Relaxed structures from a DFT study of Cl at the asymmetric 31° grain boundary (-5 -3 4)/(-3 2 1) in θ-CuAl2

They can include metastable forms and reference structures, such as a clean host or a free molecule. Learned potentials proposed many of the starting structures, and made any amorphous part.

A form of the boundary (Al156Cl8Cu78), relaxed in r2SCAN:
242
Lattice="9.7691 0 0.0001 3.799 11.289 -0.0036 -1.7201 -7.1645 32.3929" pbc="T T T"
Al 10.487 5.015 0.231
Al 6.174 6.9 0.285
Cu 4.955 4.682 0.371
Cu 11.753 10.308 0.417
Al 6.155 9.964 0.539
Al 10.505 8.087 0.587
Al 9.271 10.581 0.991
Cu 1.245 2.706 1.13
Al 3.826 8.695 1.08
Cu 8.051 8.374 1.174
Al 5.475 2.361 1.299
Al 9.823 0.456 1.373
Al 8.567 2.99 1.695
Al 3.106 1.114 1.803
Cu 7.343 0.742 1.932
Al 3.099 4.178 2.002
Cu 4.356 6.382 1.998
Al 8.592 6.07 2.139
Al 11.65 6.694 2.521
Al 6.266 4.811 2.585
Cu 10.42 4.421 2.739
Cu 7.429 10.105 2.737
Al 11.696 9.736 2.934
Al 6.27 7.822 2.951
Cu 6.831 2.516 3.449
Al 9.323 8.485 3.397
Al 4.995 10.346 3.402
Al 5.49 0.262 3.599
Al 1.217 2.098 3.59
Cu 3.798 8.132 3.598
Al 4.308 2.779 3.975
Al 8.66 0.848 4.122
Cu 3.041 0.623 4.328
Al 8.652 3.967 4.43
Cu 9.91 6.223 4.361
Al 4.53 5.857 4.508
Al 2.174 4.646 4.621
Al 7.445 6.415 4.934
Cu 6.204 4.134 5.11
Al 11.872 7.465 5.239
Al 7.49 9.545 5.208
Cu 12.834 9.862 5.244
Al 6.543 -1.124 5.616
Al 6.416 1.73 5.717
Al 5.059 8.425 5.734
Al 1.261 0.096 5.965
Al 9.427 7.732 6.307
Al 4.027 0.589 6.551
Cl 9.374 3.52 6.606
Cl 2.71 3.552 6.772
Cu 5.818 5.859 6.758
Al 8.547 0.512 6.88
Cu 7.119 7.891 7.04
Cl 2.595 6.632 7.433
Al 6.393 3.614 7.638
Cu 4.88 -1.533 7.713
Cu -0.029 -1.521 7.785
Cu 2.427 -1.26 7.779
Cu 7.309 -1.48 7.956
Al 6.08 0.7 8.214
Al 4.086 4.95 8.212
Cl 9.652 6.194 8.193
Al 5.001 7.699 8.322
Cu 1.019 0.651 8.51
Al 7.339 5.962 8.67
Al 9.479 2.683 8.973
Al 2.334 2.663 9.104
Al 3.549 0.264 9.4
Cu 4.762 2.528 9.419
Al 8.503 0.152 9.573
Cu 7.181 2.354 9.632
Al 7.347 8.556 9.648
Al 12.318 8.592 9.814
Al 5.948 -1.574 10.097
Al 1.177 -1.387 10.105
Cu 3.481 4.372 10.436
Cu 8.364 4.352 10.39
Al 4.706 6.527 10.611
Al 9.629 6.545 10.599
Al 10.807 4.126 11.031
Al 5.929 4.081 11.119
Cu 7.198 6.362 11.088
Cu 12.062 6.351 11.139
Al 5.834 0.994 11.2
Al 1.058 1.11 11.22
Al 3.426 2.299 11.759
Al 8.37 2.3 11.798
Cu 6.003 8.324 11.846
Al 3.457 -0.725 11.911
Cu 10.863 8.274 11.865
Al 8.336 -0.806 12.023
Cu 1.034 -1.032 12.639
Cu 5.884 -1.043 12.621
Al 3.557 8.022 12.619
Al 8.409 8.062 12.601
Al 3.556 4.942 12.861
Al 8.438 4.941 12.852
Al 5.937 6.193 13.308
Cu 4.675 0.907 13.449
Al 10.794 6.193 13.356
Cu 9.565 0.881 13.453
Al 5.91 3.136 13.598
Al 10.789 3.141 13.558
Al 7.11 0.61 14.146
Al 2.236 0.612 14.153
Cu 3.461 2.838 14.26
Cu 8.358 2.831 14.262
Al 7.126 -2.454 14.371
Al 2.264 -2.434 14.371
Al 4.621 -1.202 14.864
Al 9.498 -1.221 14.853
Cu 7.175 4.791 15.047
Cu 2.288 4.79 15.052
Al 3.535 7.007 15.106
Al 8.421 7.017 15.112
Al 4.724 4.51 15.748
Al 9.612 4.509 15.737
Cu 5.984 6.735 15.799
Cu 10.864 6.736 15.826
Al 4.749 1.435 15.938
Al 9.632 1.433 15.94
Al 2.216 2.681 16.454
Al 7.099 2.678 16.457
Cu 0.984 -2.622 16.568
Cu 5.865 -2.621 16.595
Al 7.124 -0.396 16.646
Al 2.236 -0.395 16.657
Al 3.427 -2.903 17.282
Al 8.314 -2.893 17.288
Cu 4.674 -0.677 17.348
Cu 9.561 -0.676 17.342
Al 2.351 5.335 17.541
Al 7.227 5.316 17.53
Al 9.585 6.548 18.024
Al 4.722 6.568 18.024
Cu 3.49 1.283 18.133
Cu 8.387 1.275 18.134
Al 4.739 3.504 18.248
Al 9.612 3.502 18.241
Al 1.059 0.973 18.836
Al 5.939 0.978 18.796
Cu 2.283 3.233 18.941
Cu 7.174 3.207 18.945
Al 1.054 -2.079 19.038
Al 5.911 -2.079 19.087
Al 3.41 -0.827 19.542
Al 8.293 -0.829 19.533
Al 3.439 -3.948 19.793
Al 8.292 -3.908 19.775
Cu 10.815 5.146 19.755
Cu 5.965 5.157 19.774
Al 3.513 4.92 20.371
Cu 0.986 -4.16 20.529
Cu 5.845 -4.21 20.548
Al 8.392 4.838 20.483
Al 3.479 1.814 20.596
Al 8.422 1.815 20.636
Al 10.791 3.004 21.174
Al 6.014 3.12 21.194
Cu -0.214 -2.237 21.255
Cu 4.65 -2.248 21.306
Al 5.92 0.033 21.275
Al 1.041 -0.012 21.364
Al 2.22 -2.431 21.796
Al 7.142 -2.413 21.784
Cu 8.368 -0.258 21.958
Cu 3.485 -0.238 22.004
Al 10.671 5.501 22.289
Al 5.901 5.688 22.298
Al -0.469 -4.478 22.58
Al 4.502 -4.442 22.747
Cu 4.667 1.76 22.762
Al 3.346 3.962 22.821
Cu 7.086 1.586 22.975
Al 8.3 3.85 22.994
Al 9.515 1.451 23.291
Al 2.369 1.431 23.421
Al 4.51 -1.848 23.725
Cu 10.83 3.463 23.885
Al 6.848 -3.585 24.072
Cl 2.196 -2.08 24.202
Al 7.762 -0.836 24.182
Al 5.769 3.414 24.18
Cu 4.54 5.594 24.439
Cu 9.421 5.374 24.616
Cu 11.877 5.635 24.609
Cu 6.969 5.646 24.681
Al 5.456 0.5 24.756
Cl 9.254 -2.518 24.961
Cu 4.729 -3.777 25.355
Al 3.301 3.602 25.515
Cu 6.03 -1.745 25.636
Cl 9.138 0.562 25.622
Cl 2.475 0.594 25.788
Al 7.822 3.525 25.843
Al 2.421 -3.618 26.087
Al 10.588 4.018 26.429
Al 6.79 -4.311 26.661
Al 5.432 2.384 26.677
Al 5.306 5.238 26.778
Cu -0.986 -5.748 27.151
Al 4.358 -5.431 27.186
Al -0.024 -3.351 27.155
Cu 5.645 -0.02 27.284
Al 4.403 -2.301 27.46
Al 9.675 -0.533 27.773
Al 7.319 -1.743 27.886
Cu 1.938 -2.109 28.033
Al 3.196 0.147 27.964
Cu 8.807 3.49 28.067
Al 3.189 3.266 28.273
Al 7.541 1.335 28.419
Cu 8.05 -4.018 28.796
Al 10.631 2.016 28.804
Al 6.359 3.852 28.795
Cu 5.018 1.598 28.946
Al 6.854 -6.232 28.993
Al 2.525 -4.372 28.997
Al 5.578 -3.708 29.443
Al 0.153 -5.622 29.46
Cu 4.42 -5.991 29.657
Cu 1.429 -0.307 29.656
Al 5.583 -0.697 29.809
Al 0.199 -2.58 29.873
Al 3.256 -1.957 30.255
Cu 7.493 -2.268 30.396
Al 8.75 -0.064 30.392
Cu 4.506 3.372 30.463
Al 8.743 3 30.591
Al 3.281 1.124 30.699
Al 2.026 3.658 31.021
Al 6.373 1.752 31.095
Cu 3.798 -4.26 31.22
Al 8.022 -4.581 31.314
Cu 10.604 1.408 31.264
Al 2.578 -6.467 31.403
Al 1.343 -3.973 31.808
Al 5.694 -5.85 31.855
Cu 0.096 -6.194 31.977
Cu 6.893 -0.568 32.024
Al 5.674 -2.786 32.109
Al 1.362 -0.901 32.163

A form of the boundary (Al152Cl8Cu76), relaxed in r2SCAN:
236
Lattice="9.7691 0 -0.0002 3.799 11.289 0.0019 -2.0242 -7.8596 32.032" pbc="T T T"
Al 6.169 6.905 0.244
Al 10.494 5.019 0.268
Cu 4.95 4.676 0.369
Cu 11.749 10.321 0.388
Al 6.179 9.981 0.549
Al 10.506 8.096 0.557
Al 3.843 8.709 0.997
Al 9.275 10.591 0.99
Cu 1.251 2.705 1.17
Cu 8.051 8.385 1.152
Al 5.464 2.362 1.33
Al 9.818 0.46 1.384
Al 8.565 3.007 1.731
Cu 7.353 0.755 1.942
Al 3.098 1.11 1.858
Cu 4.352 6.378 1.948
Al 3.107 4.176 2.066
Al 8.592 6.068 2.125
Al 11.65 6.686 2.478
Al 6.257 4.815 2.598
Cu 10.43 4.414 2.798
Cu 7.44 10.115 2.765
Al 6.264 7.841 2.881
Al 11.683 9.735 2.869
Al 9.325 8.493 3.376
Al 5.03 10.37 3.402
Cu 6.821 2.538 3.48
Cu 3.812 8.156 3.453
Al 5.48 0.262 3.566
Al 1.193 2.079 3.621
Al 4.3 2.784 4.016
Al 8.611 0.851 4.204
Cu 9.907 6.263 4.337
Cu 3.05 0.66 4.441
Al 8.608 3.992 4.426
Al 4.445 5.859 4.426
Al 2.107 4.738 4.727
Al 7.471 6.42 4.822
Al 11.831 7.59 5.093
Cu 12.886 9.835 5.102
Cu 6.114 4.149 5.206
Al 7.508 9.629 5.223
Al 6.594 -1.14 5.552
Al 5.093 8.333 5.583
Al 6.39 1.609 5.686
Al 1.064 0.214 5.923
Al 9.489 7.624 6.448
Cl 2.466 3.716 6.723
Cl 9.068 3.664 6.701
Al 3.69 0.685 6.83
Cu 7.118 7.784 6.831
Cu 8.389 0.289 6.851
Al 5.871 5.834 6.961
Cu 2.196 -1.579 7.648
Cu 4.698 -1.636 7.636
Al 3.561 9.416 7.568
Al 5.984 3.289 7.718
Cu 7.138 -1.823 7.86
Al 6.038 0.394 8.071
Cl 3.939 6.19 8.084
Cl 10.277 6.176 8.066
Cu 0.879 0.354 8.416
Al 9.287 2.381 8.634
Al 2.221 2.401 8.767
Cu 4.551 2.05 9.298
Al 7.137 8.028 9.315
Al 3.358 -0.161 9.393
Al 8.357 -0.114 9.432
Cu 7.044 2.04 9.525
Al 12.103 8.357 9.769
Al 5.705 -1.929 9.993
Al 1.006 -1.776 9.972
Cu 3.354 4.015 10.233
Cu 8.267 4.056 10.156
Al 9.463 6.277 10.239
Al 4.564 6.215 10.386
Al 10.671 3.827 10.744
Al 5.785 3.81 10.801
Cu 7.045 6.018 10.83
Al 0.945 0.747 11.036
Cu 11.933 6.016 11.01
Al 5.732 0.67 11.084
Al 3.29 1.923 11.57
Al 8.305 2.002 11.6
Cu 5.848 7.954 11.618
Cu 10.678 7.917 11.721
Al 3.297 -1.124 11.85
Al 8.183 -1.143 11.89
Al 8.248 7.683 12.411
Cu 0.877 -1.391 12.486
Cu 5.735 -1.381 12.484
Al 3.406 7.685 12.462
Al 8.277 4.627 12.629
Al 3.427 4.611 12.675
Al 5.796 5.853 13.109
Al 10.627 5.844 13.166
Cu 4.539 0.571 13.302
Cu 9.428 0.551 13.27
Al 5.753 2.821 13.348
Al 10.645 2.828 13.317
Al 2.081 0.29 13.984
Al 6.967 0.288 14.001
Cu 3.307 2.505 14.061
Cu 8.209 2.501 14.055
Al 2.114 -2.791 14.174
Al 6.985 -2.799 14.209
Al 9.352 -1.565 14.68
Al 4.46 -1.545 14.703
Cu 7.023 4.45 14.843
Cu 2.129 4.447 14.869
Al 8.265 6.677 14.937
Al 3.373 6.667 14.951
Al 4.576 4.163 15.535
Al 9.457 4.158 15.541
Cu 5.824 6.389 15.608
Cu 10.694 6.386 15.637
Al 4.588 1.1 15.771
Al 9.479 1.095 15.756
Al 2.065 2.34 16.275
Al 6.955 2.335 16.26
Cu 0.849 -2.951 16.394
Cu 5.719 -2.954 16.423
Al 2.087 -0.723 16.49
Al 6.968 -0.728 16.497
Al 3.278 -3.242 17.095
Al 8.17 -3.233 17.081
Cu 4.521 -1.015 17.188
Cu 9.414 -1.012 17.163
Al 7.083 4.98 17.328
Al 2.192 5 17.352
Al 4.559 6.234 17.822
Al 9.429 6.226 17.858
Cu 3.334 0.934 17.976
Cu 8.237 0.93 17.971
Al 4.576 3.147 18.03
Al 9.463 3.145 18.048
Al 0.898 0.607 18.714
Al 5.79 0.614 18.684
Cu 7.005 2.864 18.729
Cu 2.116 2.884 18.762
Al 0.916 -2.409 18.866
Al 5.747 -2.418 18.922
Al 3.266 -1.192 19.402
Al 8.116 -1.176 19.357
Cu 5.808 4.816 19.548
Cu 10.666 4.826 19.546
Al 3.296 -4.248 19.62
Al 8.138 -4.25 19.57
Al 3.361 4.578 20.142
Al 8.246 4.559 20.181
Cu 0.865 -4.482 20.31
Cu 5.695 -4.519 20.413
Al 3.239 1.433 20.431
Al 8.253 1.512 20.461
Al 5.811 2.765 20.947
Cu -0.39 -2.581 21.021
Al 10.598 2.688 20.995
Cu 4.498 -2.583 21.201
Al 5.758 -0.375 21.23
Al 0.872 -0.392 21.287
Al 6.979 -2.78 21.645
Al 2.08 -2.842 21.792
Cu 8.189 -0.58 21.799
Cu 3.276 -0.621 21.876
Al 5.838 5.364 22.038
Al 10.537 5.211 22.059
Al -0.56 -4.922 22.263
Cu 4.499 1.395 22.506
Al 3.186 3.549 22.6
Al 8.185 3.596 22.638
Al 4.406 -4.593 22.717
Cu 6.992 1.385 22.734
Al 9.322 1.034 23.264
Al 2.256 1.054 23.397
Cu 10.664 3.081 23.615
Cl 7.605 -2.755 23.948
Cl 1.267 -2.741 23.965
Al 5.505 3.041 23.961
Cu 4.405 5.258 24.171
Al 5.56 0.146 24.313
Cu 9.348 5.014 24.383
Cu 6.846 5.071 24.395
Al 7.982 -5.981 24.464
Al 5.672 -2.399 25.07
Cu 4.425 -4.349 25.2
Al 7.854 2.75 25.201
Cu 3.155 3.146 25.181
Cl 9.077 -0.281 25.308
Cl 2.475 -0.229 25.331
Al 2.055 -4.189 25.584
Al 10.479 3.221 26.108
Al 5.153 1.826 26.346
Al 6.451 -4.898 26.448
Al 4.949 4.575 26.479
Al 4.036 -6.194 26.809
Cu 5.429 -0.714 26.826
Cu -1.343 -6.4 26.93
Al -0.288 -4.155 26.938
Al 4.072 -2.985 27.21
Al 9.436 -1.303 27.304
Al 7.099 -2.424 27.605
Al 2.935 -0.557 27.605
Cu 8.493 2.775 27.591
Cu 1.636 -2.828 27.694
Al 2.932 2.584 27.828
Al 7.243 0.651 28.016
Al 10.35 1.356 28.41
Al 6.064 3.173 28.465
Al 6.514 -6.936 28.629
Cu 7.731 -4.721 28.579
Cu 4.723 0.896 28.551
Al 2.219 -5.058 28.656
Al -0.139 -6.3 29.162
Al 5.28 -4.406 29.15
Cu 1.113 -0.979 29.234
Cu 4.104 -6.68 29.266
Al 5.286 -1.38 29.434
Al -0.107 -3.251 29.553
Al 2.951 -2.633 29.907
Al 8.436 -0.741 29.966
Cu 7.192 -2.943 30.083
Cu 4.19 2.68 30.089
Al 8.446 2.325 30.174
Al 2.978 0.428 30.301
Al 1.725 2.975 30.648
Al 6.08 1.073 30.701
Cu 3.492 -4.95 30.88
Cu 10.292 0.73 30.861
Al 2.269 -7.156 31.042
Al 7.7 -5.274 31.035
Al 5.364 -6.546 31.483
Al 1.038 -4.661 31.474
Cu -0.206 -6.886 31.644
Cu 6.594 -1.241 31.662
Al 5.374 -3.47 31.787
Al 1.049 -1.584 31.763

A form of the boundary (Al152Cl8Cu76), relaxed in r2SCAN:
236
Lattice="9.7691 0 -0.0044 3.799 11.289 0.0105 -3.0891 0.3268 31.9322" pbc="T T T"
Al 10.488 5.02 0.233
Al 6.165 6.901 0.229
Cu 4.949 4.665 0.407
Cu 11.724 10.312 0.391
Al 10.496 8.083 0.544
Al 6.175 9.943 0.513
Al 3.82 8.698 1.037
Al 9.254 10.605 1.003
Cu 1.253 2.705 1.171
Cu 8.046 8.351 1.171
Al 0.03 0.471 1.334
Al 5.467 2.361 1.341
Al 3.125 1.099 1.819
Al 8.542 2.997 1.768
Cu 7.337 0.765 1.963
Cu 4.363 6.395 1.968
Al 3.141 4.152 2.112
Al 8.564 6.035 2.074
Al 11.656 6.672 2.529
Al 6.231 4.782 2.624
Cu 10.436 4.451 2.701
Cu 7.445 10.079 2.731
Al 6.244 7.83 2.914
Al 11.676 9.734 2.869
Al 5.007 10.366 3.326
Al 9.32 8.478 3.365
Cu 3.782 8.113 3.533
Cu 6.743 2.484 3.582
Al 5.541 0.232 3.707
Al 1.224 2.157 3.659
Al 8.67 0.872 4.102
Al 4.271 2.764 4.073
Cu 3.087 0.526 4.331
Cu 9.851 6.159 4.291
Al 8.647 3.959 4.427
Al 4.351 5.827 4.457
Al 1.931 4.577 4.916
Al 7.375 6.446 4.92
Cu 3.212 9.878 5.048
Al 11.624 7.744 5.109
Cu 6.213 4.263 5.179
Al 7.425 9.447 5.197
Al 5.085 8.231 5.745
Al 10.452 10.188 5.743
Cu 9.231 7.91 5.844
Cu 2.422 2.341 5.873
Al 1.229 0.101 6.034
Al 7.102 2.139 6.035
Al 9.765 2.526 6.453
Al 4.211 3.884 6.511
Cu 8.543 0.336 6.62
Al 3.814 0.381 6.685
Al 9.911 5.55 6.781
Cu 5.517 5.924 6.891
Al 3.027 6.418 7.021
Al 7.521 4.536 7.531
Al 7.392 7.525 7.455
Al 3.505 9.591 7.503
Cl 5.329 1.782 7.6
Cu 8.76 9.661 7.676
Al 10.64 8.003 7.855
Al 2.025 3.816 7.979
Cu 4.976 7.869 8.327
Al 6.266 10.056 8.332
Al 11.053 10.65 8.508
Cl 0.488 2.38 8.824
Cu 8.979 6.198 9.08
Al 4.138 5.586 9.193
Cu 1.657 5.999 9.203
Cu 6.489 6.121 9.35
Cl 7.322 2.988 9.451
Cl 3.482 2.889 9.683
Al 2.849 8.168 9.71
Cu 7.706 8.306 9.822
Al 8.971 10.386 10.223
Al 4.12 10.499 10.249
Al 10.111 7.869 10.758
Cu 6.508 10.221 10.844
Al 5.338 7.937 10.872
Cu 11.449 10.104 10.887
Al 10.193 4.906 11.071
Al 5.445 5.036 11.391
Al 7.84 6.268 11.439
Al 2.831 6.117 11.585
Cu 1.514 0.818 11.741
Cu 6.399 0.765 11.673
Al 7.614 2.993 11.776
Al 2.741 2.986 11.899
Al 3.979 0.542 12.302
Al -0.936 0.566 12.324
Cu 0.307 2.782 12.42
Cu 5.241 2.746 12.531
Al 7.747 8.795 12.523
Al 2.875 8.712 12.575
Al 5.227 9.981 13.05
Al 10.121 9.951 13.064
Cu 8.834 4.695 13.175
Cu 3.955 4.651 13.295
Al 10.12 6.937 13.274
Al 5.198 6.936 13.366
Al 1.488 4.441 13.977
Al 6.435 4.412 14.014
Cu 7.678 6.657 13.964
Cu 2.776 6.625 14.055
Al 6.451 1.306 14.169
Al 1.546 1.369 14.178
Al 8.818 2.572 14.639
Al 3.942 2.55 14.697
Cu 1.583 8.564 14.804
Cu 6.478 8.585 14.761
Al 2.832 10.819 14.839
Al 7.731 10.82 14.831
Al 4.024 8.328 15.465
Al 8.908 8.304 15.454
Cu 5.285 10.523 15.539
Cu 10.173 10.501 15.565
Al 8.934 5.222 15.685
Al 4.054 5.194 15.763
Al 1.53 6.429 16.245
Al 6.411 6.457 16.168
Cu 0.292 1.149 16.366
Cu 5.179 1.128 16.392
Al 1.556 3.346 16.476
Al 6.441 3.322 16.465
Al 2.733 0.83 17.1
Al 7.633 0.831 17.092
Cu 8.881 3.087 17.126
Cu 3.986 3.065 17.169
Al 6.522 9.1 17.234
Al 1.646 9.078 17.291
Al 4.013 10.344 17.761
Al 8.918 10.281 17.752
Cu 7.688 5.025 17.876
Al 4.029 7.238 17.917
Cu 2.786 4.994 17.966
Al 8.976 7.209 17.953
Al 5.266 4.714 18.564
Cu 6.51 7 18.635
Al 0.344 4.714 18.656
Cu 1.631 6.956 18.755
Al 0.343 1.7 18.867
Al 5.238 1.669 18.88
Al 2.717 2.856 19.408
Al 7.589 2.938 19.355
Cu 5.223 8.904 19.399
Cu 10.158 8.869 19.51
Al 6.485 11.108 19.628
Al 11.4 11.084 19.606
Al 7.724 8.664 20.032
Al 2.85 8.658 20.154
Cu 8.951 10.832 20.19
Al 7.634 5.534 20.345
Cu 4.066 10.885 20.257
Al 2.624 5.383 20.491
Al 5.019 6.614 20.539
Al 0.272 6.744 20.86
Cu -0.985 1.546 21.043
Cu 3.956 1.43 21.086
Al 5.127 3.714 21.058
Al 0.354 3.781 21.173
Al 6.344 1.151 21.682
Al 1.493 1.265 21.707
Cu 2.759 3.344 22.109
Al 7.615 3.483 22.22
Cl 6.982 8.762 22.248
Cl 3.142 8.663 22.48
Cu 3.975 5.53 22.581
Cu 8.807 5.651 22.727
Al 6.326 6.065 22.738
Cu 1.486 5.452 22.851
Cl 9.977 9.271 23.106
Al -0.589 1 23.422
Al 4.199 1.594 23.598
Cu 5.489 3.782 23.604
Al 8.44 7.834 23.952
Al -0.175 3.647 24.076
Cu 1.704 1.989 24.254
Cl 5.135 9.869 24.33
Al 6.959 2.06 24.427
Al 2.944 7.114 24.4
Al 3.072 4.126 24.476
Al 7.438 5.232 24.909
Cu 4.948 5.727 25.04
Al 0.553 6.101 25.15
Al 6.65 11.27 25.246
Cu 1.921 11.314 25.311
Al 6.253 7.767 25.42
Al 0.699 9.125 25.477
Al 3.363 9.512 25.896
Al 9.235 11.549 25.896
Cu 1.233 3.741 26.087
Cu 8.043 9.31 26.057
Al 0.012 1.463 26.187
Al 5.38 3.419 26.186
Al 3.04 2.203 26.733
Al -1.16 3.906 26.821
Cu 4.251 7.388 26.751
Cu 7.252 1.773 26.883
Al 3.09 5.204 27.011
Al 8.534 7.074 27.015
Al 6.114 5.824 27.474
Al 1.817 7.691 27.504
Cu 0.613 5.492 27.639
Cu 7.377 11.125 27.6
Al 1.794 10.778 27.828
Al 6.193 8.887 27.858
Al 4.924 11.419 28.223
Cu 3.722 9.167 28.348
Al 9.241 9.493 28.271
Cu 6.682 3.538 28.397
Al 5.457 1.285 28.605
Al 1.145 3.172 28.566
Al 4.221 3.821 29.016
Al -1.211 1.916 29.061
Cu 3.019 1.571 29.199
Cu 0.028 7.2 29.23
Al 4.234 6.868 29.306
Al -1.191 4.979 29.401
Al 7.324 7.499 29.818
Al 1.9 5.615 29.856
Cu 6.102 5.255 29.962
Cu 3.127 10.885 29.967
Al 7.34 10.551 30.112
Al 1.923 8.653 30.163
Al 4.997 9.29 30.59
Al 10.434 11.18 30.597
Cu 2.419 3.299 30.76
Cu 9.212 8.945 30.759
Al 1.21 1.046 30.928
Al 6.644 2.952 30.893
Al 4.289 1.707 31.417
Al -0.031 3.567 31.386
Cu -1.26 1.338 31.539
Cu 5.515 6.985 31.523
Al 4.3 4.75 31.701
Al -0.023 6.631 31.698
